Relaxed surfaces of PaAlPt2 (Fm-3m)

Miller indices refer to the conventional cell with roughly a = 6.7 Å. A slab's termination, or an adsorbate's site, needn't be the most stable one. Unless it was free, the lattice is the bulk crystal's, which may come from another functional.

A (111) slab (8 Al, 8 Pa and 16 Pt atoms), relaxed in r2SCAN with the first 14 atoms held:
32
Lattice="4.7482 0 0 0 8.2242 0 0 0 31.0077" pbc="T T F"
Pt 0 0 12.596
Pt 2.374 4.112 12.596
Pa 0 2.741 13.565
Pa 2.374 6.853 13.565
Pt 2.374 1.371 14.535
Pt 0 5.483 14.535
Al 0 0 15.504
Al 2.374 4.112 15.504
Pt 0 2.741 16.473
Pt 2.374 6.853 16.473
Pa 2.374 1.371 17.442
Pa 0 5.483 17.442
Pt 0 0 18.412
Pt 2.374 4.112 18.412
Al 0 2.744 8.209
Pt 2.374 1.638 8.954
Pt 0 5.197 9.162
Pa 0 8.028 9.413
Pa 2.374 4.211 9.863
Pt 2.374 7.17 10.63
Pt 0 2.223 10.747
Al 2.374 1.377 11.609
Al 0 5.625 11.721
Al 2.374 6.711 19.287
Al 0 2.736 19.399
Pt 2.374 1.889 20.261
Pt 0 5.167 20.377
Pa 0 8.125 21.145
Pa 2.374 4.308 21.594
Pt 2.374 7.139 21.846
Pt 0 2.474 22.053
Al 2.374 1.368 22.799

A (111) slab (4 Al, 4 Pa and 8 Pt atoms), relaxed in r2SCAN with the first 6 atoms held:
16
Lattice="4.7482 0 0 -2.3741 4.1121 0 0 0 30.0385" pbc="T T F"
Pa 0 2.741 12.596
Pt 2.374 1.371 13.565
Al 0 0 14.535
Pt 0 2.741 15.504
Pa 2.374 1.371 16.473
Pt 0 0 17.442
Pt 2.374 1.371 8.283
Pa 0 0 8.462
Pt 0 2.741 9.671
Al 2.374 1.371 10.781
Pt 0 0 11.235
Al 0 2.741 18.612
Pt 2.374 1.371 19.216
Pa 0 0 20.498
Pt 0 2.741 21.592
Al 2.374 1.371 22.016

A (110) slab (7 Al, 7 Pa and 14 Pt atoms), relaxed in r2SCAN with the first 12 atoms held:
28
Lattice="4.7482 0 0 0 6.715 0 0 0 29.7447" pbc="T T F"
Pa 0 0 12.498
Pt 2.374 1.679 12.498
Al 0 3.358 12.498
Pt 2.374 5.036 12.498
Al 2.374 0 14.872
Pt 0 1.679 14.872
Pa 2.374 3.358 14.872
Pt 0 5.036 14.872
Pa 0 0 17.246
Pt 2.374 1.679 17.246
Al 0 3.358 17.246
Pt 2.374 5.036 17.246
Pa 0 0 7.509
Pt 2.374 1.798 7.918
Pt 2.374 4.917 7.918
Al 0 3.358 7.968
Pt 0 1.451 9.847
Pt 0 5.264 9.847
Al 2.374 0 9.887
Pa 2.374 3.358 10.25
Pa 2.374 3.358 19.495
Al 2.374 0 19.858
Pt 0 1.451 19.897
Pt 0 5.264 19.897
Pt 2.374 1.798 21.827
Al 0 3.358 21.776
Pt 2.374 4.917 21.827
Pa 0 0 22.236

A (210) slab (7 Al, 7 Pa and 14 Pt atoms), relaxed in r2SCAN with the first 10 atoms held:
28
Lattice="6.715 0 0 -3.3575 7.5076 0 0 0 26.0107" pbc="T T F"
Al 0 3.003 11.504
Pa 3.358 3.003 11.504
Pt 1.679 0.751 12.255
Pt 5.036 0.751 12.255
Pa 0 6.006 13.005
Al 3.358 6.006 13.005
Pt -1.679 3.754 13.756
Pt 1.679 3.754 13.756
Pa 0 1.502 14.507
Al 3.358 1.502 14.507
Pt 2.38 6.242 8.073
Pa 0.878 3.999 8.597
Al 4.023 4.428 8.639
Pt 2.827 2.09 8.956
Pt 5.577 2.208 9.48
Al 0.641 7.385 9.659
Pa 0.638 0.05 9.88
Pt -0.921 5.293 10.204
Pt 1.936 5.441 10.971
Pt -1.936 6.571 15.039
Pt 0.921 6.719 15.806
Pa 2.72 4.455 16.131
Al -0.641 4.627 16.352
Pt 4.495 2.296 16.531
Pt 0.53 2.415 17.055
Al 6.05 0.077 17.372
Pa 2.48 0.505 17.414
Pt -2.38 5.77 17.937

A (331) slab (14 Al, 14 Pa and 28 Pt atoms), relaxed in r2SCAN with the first 22 atoms held:
56
Lattice="9.4965 0 0 2.3741 10.3486 0 0 0 26.2837" pbc="T T F"
Pt 2.374 9.259 11.216
Pt 7.122 9.259 11.216
Pa 4.748 7.625 11.601
Pa 9.496 7.625 11.601
Pt 2.374 5.991 11.986
Pt 7.122 5.991 11.986
Al 4.748 4.357 12.372
Al 9.496 4.357 12.372
Pt 2.374 2.723 12.757
Pt 7.122 2.723 12.757
Pa 4.748 1.089 13.142
Pa 9.496 1.089 13.142
Pt 4.748 9.804 13.527
Pt 9.496 9.804 13.527
Al 2.374 8.17 13.912
Al 7.122 8.17 13.912
Pt 4.748 6.536 14.297
Pt 9.496 6.536 14.297
Pa 2.374 4.902 14.682
Pa 7.122 4.902 14.682
Pt 4.748 3.268 15.068
Pt 9.496 3.268 15.068
Al 4.792 2.969 8.291
Pt 6.802 1.38 8.545
Pa 6.98 10.036 8.628
Pa 2.748 10.17 8.558
Pt 2.673 1.538 8.775
Pt 4.743 7.902 8.836
Pt 9.75 9.005 9.068
Pt 9.489 6.078 9.3
Al 7.061 6.946 9.397
Al 2.329 7.153 9.361
Pt 4.933 5.116 9.794
Pa 7.528 3.877 9.926
Pa 2.146 3.991 10.062
Pt 9.53 1.955 10.323
Pt 5.111 2.403 10.758
Al 7.121 0.563 10.904
Al 2.424 0.602 11.055
Al 2.324 1.576 15.229
Al 7.124 1.616 15.38
Pt 11.508 10.124 15.526
Pt 4.714 0.224 15.961
Pa 4.977 8.536 16.222
Pa 9.091 8.65 16.358
Pt 2.189 7.411 16.489
Al 4.793 5.374 16.923
Al 9.558 5.582 16.886
Pt 7.13 6.449 16.983
Pt 6.868 3.522 17.216
Pt 2.379 4.625 17.447
Pt 2.075 0.641 17.509
Pt 7.443 0.799 17.738
Pa 4.374 2.357 17.726
Pa 9.639 2.491 17.655
Al 2.33 9.559 17.993

A (311) slab (14 Al, 14 Pa and 28 Pt atoms), relaxed in r2SCAN with the first 22 atoms held:
56
Lattice="8.2242 0 0 2.7414 9.0922 0 0 0 29.6726" pbc="T T F"
Pt 6.853 2.893 12.305
Pt 8.224 7.439 12.305
Al 4.112 3.72 12.812
Al 5.483 8.266 12.812
Pt 0 0 13.318
Pt 1.371 4.546 13.318
Pa 5.483 0.827 13.824
Pa 6.853 5.373 13.824
Pt 2.741 1.653 14.33
Pt 4.112 6.199 14.33
Al 8.224 2.48 14.836
Al 9.595 7.026 14.836
Pt 5.483 3.306 15.342
Pt 6.853 7.852 15.342
Pa 2.741 4.133 15.849
Pa 4.112 8.679 15.849
Pt 6.853 0.413 16.355
Pt 8.224 4.959 16.355
Al 4.112 1.24 16.861
Al 5.483 5.786 16.861
Pt 1.371 2.066 17.367
Pt 2.741 6.613 17.367
Pa 8.155 0.152 8.508
Pt 7.089 5.088 8.573
Pt 5.453 0.923 8.893
Al 4.54 6.207 8.929
Pt 10.005 6.688 8.86
Al 2.926 1.61 8.973
Pt 8.823 2.797 9
Pt 2.869 4.293 9.453
Pa 7.367 7.583 9.611
Pa 5.439 3.427 9.917
Pt 4.823 8.455 10.204
Al 8.31 4.832 10.836
Al 6.676 0.52 11.088
Pt 3.843 1.453 11.519
Pa 1.19 2.021 11.644
Pt 5.151 5.823 11.603
Pa 2.583 6.72 11.587
Pa 7.034 2.938 18.028
Pa 8.383 7.331 18.085
Pt 5.815 8.229 18.069
Pt 4.381 3.506 18.154
Al 1.548 4.44 18.585
Al 8.138 0.128 18.836
Pt 6.142 5.596 19.468
Pa 2.786 1.532 19.755
Pa 3.599 6.468 20.062
Pt 5.356 0.666 20.219
Pt 7.625 2.162 20.673
Al 5.298 3.35 20.699
Al 6.426 7.844 20.744
Pt 2.771 4.037 20.779
Pt 9.185 7.364 20.813
Pt 3.877 8.964 21.1
Pa 8.294 4.808 21.165
